Relaxed structures: P42/mnm CrO2(100) on Im-3m W(100)

3 cells of CrO2(100) on 4 of W(100), with [010] along [01-1]; the film is strained by +2.2% and +1.4% in the plane and −2.0% along its normal. The learned potential PET-MAD placed the film on the substrate, for up to three pairs of terminations. DFT then relaxed up to 6 Å on each side of the interface, with the rest of the substrate held and the rest of the film rigid, and the same atoms of each slab alone.

The interface (18 Cr, 36 O and 32 W atoms), relaxed in r2SCAN+rVV10:
86
Lattice="3.1589 3.1589 0 -6.3177 6.3177 0 0 0 38.4" pbc="T T F"
W -1.573 1.579 6.74
W -4.732 4.738 6.74
W -1.573 4.738 6.74
W -4.732 7.897 6.74
W -3.156 3.159 8.135
W 0.002 3.159 8.135
W -6.315 6.318 8.135
W -3.156 6.318 8.135
W -1.579 1.58 9.786
W 1.58 1.579 9.786
W -4.738 4.738 9.786
W -1.579 4.738 9.786
W 0 0 11.329
W -3.159 3.159 11.329
W 0 3.159 11.329
W -3.159 6.318 11.329
W -1.574 1.585 12.931
W 1.58 1.579 12.929
W -1.58 4.739 12.929
W -1.581 7.895 12.923
W 0.014 3.172 14.488
W -3.161 6.315 14.487
W -0.009 6.322 14.48
W -3.154 9.467 14.479
W -1.551 1.607 16.079
W -1.586 4.755 16.092
W -4.72 7.891 16.09
W -1.611 7.866 16.088
W -0.076 0.09 17.591
W -3.07 3.081 17.592
W 0.039 3.196 17.696
W -3.215 6.256 17.662
O 1.757 3.039 19.054
O -0.108 4.903 19.051
O -2.562 6.894 19.278
Cr 1.368 4.517 20.348
Cr -0.808 6.585 20.343
Cr -2.886 8.661 20.339
O -4.347 5.121 20.949
O -0.078 0.905 20.972
O -2.243 3.069 20.972
O 0.356 3.503 21.463
O -1.758 5.589 21.493
O -3.876 7.705 21.492
Cr 0.819 1.863 22.419
Cr -1.283 3.965 22.418
Cr -3.4 6.064 22.433
O -0.864 2.283 23.208
O -2.97 4.388 23.226
O -5.077 6.494 23.225
O 1.78 2.826 23.673
O -0.321 4.926 23.674
O -2.432 7.033 23.676
Cr -2.877 8.694 24.55
Cr 1.334 4.48 24.55
Cr -0.77 6.587 24.55
O -0.152 0.888 25.387
O -2.258 2.994 25.387
O -4.364 5.1 25.387
O 0.374 3.521 25.841
O -1.732 5.627 25.841
O -3.838 7.733 25.841
Cr 0.804 1.844 26.694
Cr -1.302 3.95 26.694
Cr -3.408 6.056 26.694
O -0.873 2.274 27.546
O -2.979 4.38 27.546
O -5.085 6.486 27.546
O 1.76 2.8 28.001
O -0.346 4.906 28.001
O -2.452 7.012 28.001
Cr 1.33 4.477 28.854
Cr -0.776 6.583 28.854
Cr -2.882 8.688 28.854
O -0.152 0.888 29.706
O -2.258 2.994 29.706
O -4.364 5.1 29.706
O 0.374 3.521 30.161
O -1.732 5.627 30.161
O -3.838 7.733 30.161
Cr 0.804 1.844 31.013
Cr -1.302 3.95 31.013
Cr -3.408 6.056 31.013
O -0.873 2.274 31.866
O -2.979 4.38 31.866
O -5.085 6.486 31.866

The strained slab of P42/mnm CrO2(100) alone (18 Cr and 36 O atoms), relaxed in r2SCAN+rVV10:
54
Lattice="3.1589 3.1589 0 -6.3177 6.3177 0 0 0 25.6" pbc="T T F"
O 1.952 3.027 6.542
O -0.154 5.133 6.542
O -2.26 7.239 6.542
Cr 1.26 4.438 7.455
Cr -0.846 6.544 7.455
Cr -2.952 8.65 7.455
O -0.073 0.995 8.192
O -2.179 3.101 8.192
O -4.285 5.207 8.192
O 0.395 3.569 8.716
O -1.711 5.675 8.716
O -3.816 7.781 8.716
Cr 0.802 1.867 9.591
Cr -1.304 3.973 9.591
Cr -3.41 6.079 9.591
O -0.86 2.314 10.407
O -2.965 4.42 10.407
O -5.071 6.525 10.407
O 1.77 2.838 10.877
O -0.336 4.944 10.877
O -2.442 7.05 10.877
Cr 1.326 4.499 11.737
Cr -0.78 6.605 11.737
Cr -2.886 8.711 11.737
O -0.157 0.91 12.573
O -2.263 3.016 12.573
O -4.369 5.122 12.573
O 0.369 3.543 13.027
O -1.737 5.648 13.027
O -3.843 7.754 13.027
Cr 0.799 1.866 13.88
Cr -1.307 3.972 13.88
Cr -3.413 6.078 13.88
O -0.878 2.296 14.732
O -2.984 4.402 14.732
O -5.09 6.507 14.732
O 1.754 2.822 15.187
O -0.351 4.928 15.187
O -2.457 7.034 15.187
Cr 1.325 4.498 16.04
Cr -0.781 6.604 16.04
Cr -2.887 8.71 16.04
O -0.157 0.91 16.892
O -2.263 3.016 16.892
O -4.369 5.122 16.892
O 0.369 3.543 17.347
O -1.737 5.648 17.347
O -3.843 7.754 17.347
Cr 0.799 1.866 18.199
Cr -1.307 3.972 18.199
Cr -3.413 6.078 18.199
O -0.878 2.296 19.052
O -2.984 4.402 19.052
O -5.09 6.507 19.052
